Relaxed structures: In0.125Ga0.875As/Al0.6875Ga0.3125As0.75Sb0.25 on GaAs(001)

Each layer is strained to the substrate's lattice, and an alloy is one quasirandom cell.

A superlattice of the two layers (Al18As42Ga26In4Sb6), relaxed in r2SCAN:
96
Lattice="7.9917 0 0 0 7.9917 0 0 0 34.9764" pbc="T T T"
Ga 0.056 4.02 0.684
Ga 3.944 4.032 0.711
In 0.048 7.976 0.679
Ga 3.939 7.96 0.716
As 6.003 4.098 2.035
As 5.907 7.892 2.122
As 1.993 4.007 2.194
As 2.076 0.001 2.274
Ga 2.013 2.019 3.642
In 5.984 2.021 3.58
Ga 2.005 5.983 3.646
Ga 5.984 5.976 3.596
As 4.006 5.98 5.05
As 7.98 5.994 5.038
As 0.077 2 5.111
As 3.923 2.008 5.128
Ga 0.011 4.011 6.489
Ga 3.987 4.011 6.485
Ga 0.01 7.979 6.49
Ga 3.987 7.975 6.488
As 5.993 0.002 7.901
As 2.013 4.01 7.898
As 5.98 3.998 7.878
As 2 7.98 7.92
Ga 2.015 2.014 9.315
Ga 5.977 2.014 9.307
Ga 2.012 5.981 9.316
Ga 5.976 5.981 9.305
As 7.987 2.087 10.686
As 0.003 5.909 10.669
As 3.989 5.996 10.748
As 4.003 1.997 10.769
Ga 0.006 4.01 12.176
Ga 3.995 4.01 12.18
In 0.005 7.984 12.193
Ga 3.99 7.979 12.187
As 2.002 3.996 13.611
As 5.996 4.079 13.586
As 2.092 0.008 13.705
As 5.897 7.906 13.678
Ga 2.022 2.025 15.073
Ga 2.018 5.975 15.059
Ga 5.978 5.972 15.132
In 5.976 2.02 15.161
As 0.042 5.994 16.503
As 3.958 5.973 16.545
As 0.138 1.995 16.602
As 3.86 2.011 16.649
Ga 0.104 4.02 17.965
Al 3.881 4.018 18.003
Al 0.131 7.964 17.972
Al 3.87 7.963 17.987
As 1.988 4.022 19.509
Sb 6.008 4.003 19.496
As 1.995 7.962 19.546
Sb 6.002 7.979 19.484
Al 1.985 2.02 20.918
Al 1.996 5.967 20.979
Al 6.017 1.991 21.121
Al 6.006 5.995 21.151
As 3.945 2.016 22.401
As 0.062 2.017 22.459
As 0.057 5.968 22.486
As 3.952 5.965 22.471
Al 0.116 0.004 23.843
Al 3.89 0.026 23.806
Al 0.014 3.985 23.934
Ga 3.982 3.956 23.904
As 2.018 0.024 25.336
Sb 5.984 0.012 25.344
As 2.011 3.973 25.338
As 5.978 3.964 25.353
Al 2.081 5.993 26.692
Ga 1.999 2.002 26.789
Ga 5.897 5.897 26.836
Ga 5.994 2.071 26.911
As 0.049 2.018 28.284
As 3.947 2.003 28.264
Sb 0.039 5.98 28.292
As 3.926 5.988 28.265
Al 3.906 0.005 29.689
Al 3.873 3.991 29.668
Al 0.099 0.112 29.797
Ga 0.111 3.904 29.821
Sb 5.942 3.973 31.24
As 2.034 0.03 31.271
Sb 5.969 0.025 31.292
As 2.056 3.968 31.271
Al 2.048 2.01 32.737
Al 2.02 5.985 32.657
Al 5.947 2.024 32.936
Al 5.975 5.971 32.883
As 0.07 5.902 34.116
As 0.052 2.098 34.162
As 3.924 5.997 34.217
As 3.941 1.998 34.312
